Relaxed structures from a DFT study of SiMe3(OMe) adsorbed on Ir(111), with a quarter layer of O in fcc hollows (2×2)

They can include metastable forms and reference structures, such as a clean host or a free molecule. Learned potentials proposed many of the starting structures, and made any amorphous part.

A slab (C4H12Ir64O5Si), relaxed in r2SCAN+rVV10 with the first 32 atoms held:
86
Lattice="10.8437 0 0 -5.4218 9.3909 0 0 0 29" pbc="T T F"
Ir 0 1.565 5
Ir 2.711 1.565 5
Ir 5.422 1.565 5
Ir 8.133 1.565 5
Ir -1.355 3.913 5
Ir 1.355 3.913 5
Ir 4.066 3.913 5
Ir 6.777 3.913 5
Ir -2.711 6.261 5
Ir 0 6.261 5
Ir 2.711 6.261 5
Ir 5.422 6.261 5
Ir -4.066 8.608 5
Ir -1.355 8.608 5
Ir 1.355 8.608 5
Ir 4.066 8.608 5
Ir 1.355 0.783 7.213
Ir 4.066 0.783 7.213
Ir 6.777 0.783 7.213
Ir 9.488 0.783 7.213
Ir 0 3.13 7.213
Ir 2.711 3.13 7.213
Ir 5.422 3.13 7.213
Ir 8.133 3.13 7.213
Ir -1.355 5.478 7.213
Ir 1.355 5.478 7.213
Ir 4.066 5.478 7.213
Ir 6.777 5.478 7.213
Ir -2.711 7.826 7.213
Ir 0 7.826 7.213
Ir 2.711 7.826 7.213
Ir 5.422 7.826 7.213
Ir 0.005 0.013 9.4
Ir -1.356 2.349 9.373
Ir 1.361 2.328 9.404
Ir 4.074 2.347 9.377
Ir 6.782 2.346 9.402
Ir -2.69 4.684 9.4
Ir -0.001 4.691 9.37
Ir 2.703 4.688 9.408
Ir 5.426 4.695 9.381
Ir -4.063 7.041 9.374
Ir -1.364 7.048 9.402
Ir 1.361 7.045 9.399
Ir 4.075 7.043 9.418
Ir -2.711 9.386 9.376
Ir 0.007 9.388 9.377
Ir 2.712 9.388 9.383
Ir 4.043 3.924 11.548
Ir -0.014 6.297 11.547
Ir 2.735 1.555 11.618
Ir 5.468 1.594 11.627
Ir 8.061 1.58 11.632
Ir -1.326 3.924 11.618
Ir 1.38 3.92 11.589
Ir 6.787 3.85 11.629
Ir 2.724 6.246 11.609
Ir -2.665 6.279 11.618
Ir 5.407 6.293 11.616
Ir -4.059 8.605 11.565
Ir -1.363 8.559 11.626
Ir 1.364 8.574 11.568
Ir 4.081 8.553 11.608
Ir 0.078 1.546 11.696
O 4.11 0.772 12.898
O 9.425 0.75 12.87
O 0.034 3.201 12.937
O 6.777 5.461 12.87
H 1.015 8.753 13.748
H 4.195 4.54 13.789
H -0.42 6.138 14.112
O 2.839 6.074 14.055
C 3.434 4.856 14.521
H 2.689 4.061 14.618
H 2.572 9.091 14.553
C 1.604 8.602 14.675
H 0.214 4.848 15.128
C 0.11 5.933 15.051
Si 1.744 6.811 15.13
H 1.039 9.14 15.444
H 3.947 5.025 15.468
H -0.542 6.27 15.863
C 2.464 6.682 16.846
H 3.488 7.061 16.885
H 2.459 5.663 17.236
H 1.863 7.293 17.524

A slab (C4H12Ir64O5Si), relaxed in r2SCAN+rVV10 with the first 32 atoms held:
86
Lattice="10.8437 0 0 -5.4218 9.3909 0 0 0 29" pbc="T T F"
Ir 0 1.565 5
Ir 2.711 1.565 5
Ir 5.422 1.565 5
Ir 8.133 1.565 5
Ir -1.355 3.913 5
Ir 1.355 3.913 5
Ir 4.066 3.913 5
Ir 6.777 3.913 5
Ir -2.711 6.261 5
Ir 0 6.261 5
Ir 2.711 6.261 5
Ir 5.422 6.261 5
Ir -4.066 8.608 5
Ir -1.355 8.608 5
Ir 1.355 8.608 5
Ir 4.066 8.608 5
Ir 1.355 0.783 7.213
Ir 4.066 0.783 7.213
Ir 6.777 0.783 7.213
Ir 9.488 0.783 7.213
Ir 0 3.13 7.213
Ir 2.711 3.13 7.213
Ir 5.422 3.13 7.213
Ir 8.133 3.13 7.213
Ir -1.355 5.478 7.213
Ir 1.355 5.478 7.213
Ir 4.066 5.478 7.213
Ir 6.777 5.478 7.213
Ir -2.711 7.826 7.213
Ir 0 7.826 7.213
Ir 2.711 7.826 7.213
Ir 5.422 7.826 7.213
Ir 1.359 2.345 9.395
Ir 4.071 2.348 9.38
Ir 6.783 2.344 9.394
Ir -1.351 2.352 9.38
Ir -2.703 4.691 9.378
Ir -0.001 4.69 9.38
Ir 2.719 4.691 9.374
Ir 5.423 4.691 9.381
Ir -4.061 7.044 9.381
Ir -1.349 7.04 9.395
Ir 4.069 7.042 9.396
Ir 1.358 7.052 9.403
Ir -5.413 9.385 9.374
Ir -2.709 9.386 9.381
Ir 0.012 9.384 9.397
Ir 2.707 9.385 9.4
Ir 0.05 1.594 11.633
Ir 2.633 1.608 11.628
Ir 5.49 1.609 11.615
Ir 8.08 1.607 11.627
Ir 1.354 3.846 11.631
Ir -1.354 3.912 11.56
Ir 4.069 3.908 11.557
Ir 6.778 3.855 11.63
Ir -2.66 6.287 11.633
Ir -0.066 6.289 11.632
Ir 2.768 6.275 11.604
Ir 5.37 6.289 11.629
Ir -1.36 8.523 11.621
Ir -4.061 8.607 11.557
Ir 4.083 8.551 11.608
Ir 1.365 8.609 11.655
O 4.053 0.784 12.796
O 9.483 0.782 12.844
O 1.345 5.473 12.835
O 6.775 5.477 12.848
H 3.175 7.326 13.83
O 1.59 8.617 14.118
H 5.143 2.1 14.38
H -1.613 8.498 14.476
C 2.553 7.686 14.65
H 6.871 2.168 14.745
C 5.908 1.771 15.08
H 2.053 6.828 15.105
Si 0.596 9.321 15.325
H 3.2 8.185 15.371
C -1.013 8.391 15.379
H -0.818 7.325 15.528
H 5.687 2.225 16.051
H -1.614 8.739 16.224
C 1.426 9.089 16.988
H 7.813 0.203 17.053
H 1.562 8.045 17.275
H 6.193 0.159 17.734

A slab (C4H12Ir64O5Si), relaxed in r2SCAN+rVV10 with the first 32 atoms held:
86
Lattice="10.8437 0 0 -5.4218 9.3909 0 0 0 29" pbc="T T F"
Ir 0 1.565 5
Ir 2.711 1.565 5
Ir 5.422 1.565 5
Ir 8.133 1.565 5
Ir -1.355 3.913 5
Ir 1.355 3.913 5
Ir 4.066 3.913 5
Ir 6.777 3.913 5
Ir -2.711 6.261 5
Ir 0 6.261 5
Ir 2.711 6.261 5
Ir 5.422 6.261 5
Ir -4.066 8.608 5
Ir -1.355 8.608 5
Ir 1.355 8.608 5
Ir 4.066 8.608 5
Ir 1.355 0.783 7.213
Ir 4.066 0.783 7.213
Ir 6.777 0.783 7.213
Ir 9.488 0.783 7.213
Ir 0 3.13 7.213
Ir 2.711 3.13 7.213
Ir 5.422 3.13 7.213
Ir 8.133 3.13 7.213
Ir -1.355 5.478 7.213
Ir 1.355 5.478 7.213
Ir 4.066 5.478 7.213
Ir 6.777 5.478 7.213
Ir -2.711 7.826 7.213
Ir 0 7.826 7.213
Ir 2.711 7.826 7.213
Ir 5.422 7.826 7.213
Ir -1.35 2.348 9.387
Ir 1.359 2.346 9.394
Ir 6.78 2.346 9.398
Ir 4.071 2.35 9.379
Ir -2.702 4.691 9.379
Ir 0 4.692 9.382
Ir 2.72 4.692 9.376
Ir 5.422 4.691 9.381
Ir -4.062 7.044 9.388
Ir -1.352 7.041 9.399
Ir 1.359 7.045 9.383
Ir 4.071 7.04 9.397
Ir -5.414 9.386 9.386
Ir -2.71 9.387 9.384
Ir 0.008 9.386 9.379
Ir 2.712 9.387 9.382
Ir 0.064 1.605 11.64
Ir 2.656 1.605 11.618
Ir 5.475 1.6 11.633
Ir 8.058 1.606 11.636
Ir 1.357 3.849 11.618
Ir 6.776 3.848 11.635
Ir -1.353 3.912 11.563
Ir 4.067 3.912 11.562
Ir -2.648 6.292 11.633
Ir -0.058 6.294 11.635
Ir 2.766 6.29 11.631
Ir 5.357 6.294 11.633
Ir -1.349 8.541 11.629
Ir 4.059 8.529 11.631
Ir -4.063 8.608 11.576
Ir 1.356 8.608 11.558
O 4.059 0.783 12.838
O 9.473 0.778 12.809
O 1.357 5.477 12.839
O 6.776 5.483 12.835
H -4.133 8.703 13.701
H -0.202 3.91 14.247
H 2.871 3.727 14.303
O 0.948 1.15 14.541
C -3.922 9.266 14.654
H -2.835 9.272 14.777
H 3.666 2.425 15.193
C 2.88 3.183 15.254
C -0.193 3.58 15.29
H -4.402 8.676 15.442
H -1.15 3.092 15.495
Si 1.217 2.412 15.598
H -0.122 4.475 15.913
H 3.158 3.892 16.038
C 1.178 1.738 17.338
H 1.994 1.033 17.518
H 0.236 1.223 17.541
H 1.279 2.545 18.068

A slab (C4H12Ir64O5Si), relaxed in r2SCAN+rVV10 with the first 32 atoms held:
86
Lattice="10.8437 0 0 -5.4218 9.3909 0 0 0 29" pbc="T T F"
Ir 0 1.565 5
Ir 2.711 1.565 5
Ir 5.422 1.565 5
Ir 8.133 1.565 5
Ir -1.355 3.913 5
Ir 1.355 3.913 5
Ir 4.066 3.913 5
Ir 6.777 3.913 5
Ir -2.711 6.261 5
Ir 0 6.261 5
Ir 2.711 6.261 5
Ir 5.422 6.261 5
Ir -4.066 8.608 5
Ir -1.355 8.608 5
Ir 1.355 8.608 5
Ir 4.066 8.608 5
Ir 1.355 0.783 7.213
Ir 4.066 0.783 7.213
Ir 6.777 0.783 7.213
Ir 9.488 0.783 7.213
Ir 0 3.13 7.213
Ir 2.711 3.13 7.213
Ir 5.422 3.13 7.213
Ir 8.133 3.13 7.213
Ir -1.355 5.478 7.213
Ir 1.355 5.478 7.213
Ir 4.066 5.478 7.213
Ir 6.777 5.478 7.213
Ir -2.711 7.826 7.213
Ir 0 7.826 7.213
Ir 2.711 7.826 7.213
Ir 5.422 7.826 7.213
Ir -1.351 2.349 9.381
Ir 1.359 2.343 9.396
Ir 6.782 2.345 9.399
Ir 4.07 2.351 9.38
Ir -2.702 4.691 9.377
Ir 0.001 4.691 9.381
Ir 2.719 4.691 9.38
Ir 5.421 4.69 9.38
Ir -4.063 7.048 9.398
Ir -1.353 7.042 9.396
Ir 1.359 7.044 9.382
Ir 4.072 7.042 9.396
Ir -5.411 9.385 9.393
Ir -2.711 9.386 9.395
Ir 0.009 9.385 9.376
Ir 2.712 9.386 9.381
Ir 0.056 1.612 11.627
Ir 2.652 1.615 11.621
Ir 5.485 1.599 11.631
Ir 8.074 1.599 11.634
Ir 6.779 3.846 11.633
Ir -1.354 3.911 11.559
Ir 1.355 3.854 11.633
Ir 4.069 3.911 11.561
Ir -2.645 6.282 11.624
Ir -0.052 6.288 11.632
Ir 2.764 6.29 11.632
Ir 5.356 6.287 11.624
Ir -1.338 8.536 11.617
Ir 4.053 8.537 11.622
Ir -4.065 8.606 11.619
Ir 1.357 8.608 11.559
O 4.065 0.784 12.826
O 9.492 0.782 12.834
O 1.356 5.478 12.845
O 6.778 5.481 12.834
H -3.45 8.865 13.521
H -5.17 8.994 14.171
H -4.267 7.45 14.343
C -4.191 8.536 14.302
H -1.262 7.636 14.492
H 3.194 1.795 14.878
H -0.501 9.124 15.094
H 1.505 2.18 15.198
C -0.962 8.178 15.399
C 2.382 1.661 15.596
H -0.223 7.576 15.929
Si -3.408 9.252 15.881
O -2.067 8.384 16.262
H 2.669 2.153 16.529
H 10.738 0.147 17.113
C -4.601 8.983 17.276
H 5.994 7.926 17.382
H -4.164 9.322 18.217

A slab (C4H12Ir64O5Si), relaxed in rev-vdW-DF2 with the first 32 atoms held:
86
Lattice="10.9141 0 0 -5.4571 9.4519 0 0 0 29.1885" pbc="T T F"
Ir 0 1.575 5.033
Ir 2.729 1.575 5.033
Ir 5.457 1.575 5.033
Ir 8.186 1.575 5.033
Ir -1.364 3.938 5.033
Ir 1.364 3.938 5.033
Ir 4.092 3.938 5.033
Ir 6.821 3.938 5.033
Ir -2.729 6.302 5.033
Ir 0 6.302 5.033
Ir 2.729 6.302 5.033
Ir 5.457 6.302 5.033
Ir -4.092 8.664 5.033
Ir -1.364 8.664 5.033
Ir 1.364 8.664 5.033
Ir 4.092 8.664 5.033
Ir 1.364 0.788 7.26
Ir 4.092 0.788 7.26
Ir 6.821 0.788 7.26
Ir 9.55 0.788 7.26
Ir 0 3.15 7.26
Ir 2.729 3.15 7.26
Ir 5.457 3.15 7.26
Ir 8.186 3.15 7.26
Ir -1.364 5.514 7.26
Ir 1.364 5.514 7.26
Ir 4.092 5.514 7.26
Ir 6.821 5.514 7.26
Ir -2.729 7.877 7.26
Ir 0 7.877 7.26
Ir 2.729 7.877 7.26
Ir 5.457 7.877 7.26
Ir -1.365 2.364 9.437
Ir 4.099 2.362 9.44
Ir -0.001 4.723 9.433
Ir 5.461 4.725 9.442
Ir -4.09 7.087 9.438
Ir -2.729 9.448 9.44
Ir 0.005 9.45 9.44
Ir 2.729 9.45 9.442
Ir 0.003 0.014 9.463
Ir 1.369 2.344 9.47
Ir 6.825 2.362 9.467
Ir -2.708 4.715 9.463
Ir 2.719 4.719 9.466
Ir -1.375 7.095 9.466
Ir 1.369 7.091 9.454
Ir 4.103 7.09 9.478
Ir 4.066 3.953 11.624
Ir -0.012 6.34 11.623
Ir 1.371 8.628 11.637
Ir -4.088 8.662 11.639
Ir 2.749 1.566 11.691
Ir 5.501 1.603 11.702
Ir 8.115 1.587 11.706
Ir 6.829 3.88 11.701
Ir -1.336 3.953 11.69
Ir 1.39 3.951 11.667
Ir -2.687 6.32 11.691
Ir 2.737 6.29 11.672
Ir 5.439 6.332 11.691
Ir -1.371 8.618 11.701
Ir 4.103 8.61 11.683
Ir 0.073 1.555 11.768
O 4.134 0.779 12.984
O 9.481 0.752 12.959
O 0.033 3.228 13.019
O 6.819 5.497 12.958
H 4.13 4.496 13.885
H 1.149 8.771 13.884
O 2.873 6.1 14.254
H -0.359 6.163 14.259
C 3.474 4.877 14.698
H 2.636 9.137 14.81
H 2.719 4.104 14.916
C 1.657 8.642 14.869
C 0.126 5.98 15.236
Si 1.778 6.844 15.338
H 0.212 4.889 15.355
H 4.114 5.057 15.575
H 1.027 9.186 15.593
H -0.559 6.356 16.013
C 2.494 6.7 17.066
H 3.519 7.099 17.113
H 2.507 5.666 17.437
H 1.875 7.292 17.759

A slab (C4H12Ir64O5Si), relaxed in vdW-DF2 with the first 32 atoms held:
86
Lattice="11.2731 0 0 -5.6365 9.7628 0 0 0 30.1484" pbc="T T F"
Ir 0 1.627 5.198
Ir 2.818 1.627 5.198
Ir 5.637 1.627 5.198
Ir 8.455 1.627 5.198
Ir -1.409 4.068 5.198
Ir 1.409 4.068 5.198
Ir 4.227 4.068 5.198
Ir 7.045 4.068 5.198
Ir -2.818 6.509 5.198
Ir 0 6.509 5.198
Ir 2.818 6.509 5.198
Ir 5.637 6.509 5.198
Ir -4.227 8.949 5.198
Ir -1.409 8.949 5.198
Ir 1.409 8.949 5.198
Ir 4.227 8.949 5.198
Ir 1.409 0.814 7.499
Ir 4.227 0.814 7.499
Ir 7.045 0.814 7.499
Ir 9.864 0.814 7.499
Ir 0 3.254 7.499
Ir 2.818 3.254 7.499
Ir 5.637 3.254 7.499
Ir 8.455 3.254 7.499
Ir -1.409 5.695 7.499
Ir 1.409 5.695 7.499
Ir 4.227 5.695 7.499
Ir 7.045 5.695 7.499
Ir -2.818 8.136 7.499
Ir 0 8.136 7.499
Ir 2.818 8.136 7.499
Ir 5.637 8.136 7.499
Ir 8.457 0.003 9.745
Ir -1.411 2.444 9.741
Ir 4.234 2.438 9.742
Ir -0.006 4.876 9.735
Ir 5.645 4.879 9.744
Ir -4.224 7.318 9.747
Ir 1.411 7.326 9.744
Ir -2.821 9.761 9.742
Ir 0.006 9.761 9.738
Ir 0.004 0.02 9.781
Ir 1.412 2.42 9.777
Ir 7.049 2.439 9.776
Ir -2.796 4.868 9.771
Ir 2.807 4.864 9.761
Ir -1.426 7.333 9.768
Ir 4.246 7.33 9.769
Ir 4.185 4.093 11.997
Ir 2.825 6.493 12.02
Ir -0.009 6.567 11.999
Ir -4.228 8.945 12.015
Ir 1.417 8.9 12.002
Ir 2.824 1.637 12.093
Ir 5.704 1.668 12.116
Ir 8.336 1.657 12.112
Ir 7.047 3.951 12.106
Ir -1.393 4.092 12.086
Ir 1.466 4.109 12.072
Ir -2.713 6.558 12.102
Ir 5.552 6.56 12.1
Ir 4.224 8.821 12.096
Ir -1.414 8.865 12.113
Ir 0.14 1.608 12.174
O 4.274 0.8 13.34
O 9.787 0.774 13.264
O 7.046 5.678 13.254
O 0.034 3.356 13.399
H 1.376 8.931 14.582
H 4.287 4.731 14.742
H -0.213 6.35 14.908
O 2.992 6.289 15.15
H 2.746 4.216 15.466
C 3.527 4.984 15.486
C 1.786 8.843 15.598
H 2.776 9.306 15.595
C 0.165 6.208 15.927
H 0.216 5.13 16.107
Si 1.844 7.044 16.145
H 1.133 9.43 16.253
H 4.001 5.001 16.471
H -0.578 6.628 16.613
C 2.401 6.924 17.948
H 3.407 7.332 18.082
H 2.403 5.893 18.313
H 1.723 7.495 18.588
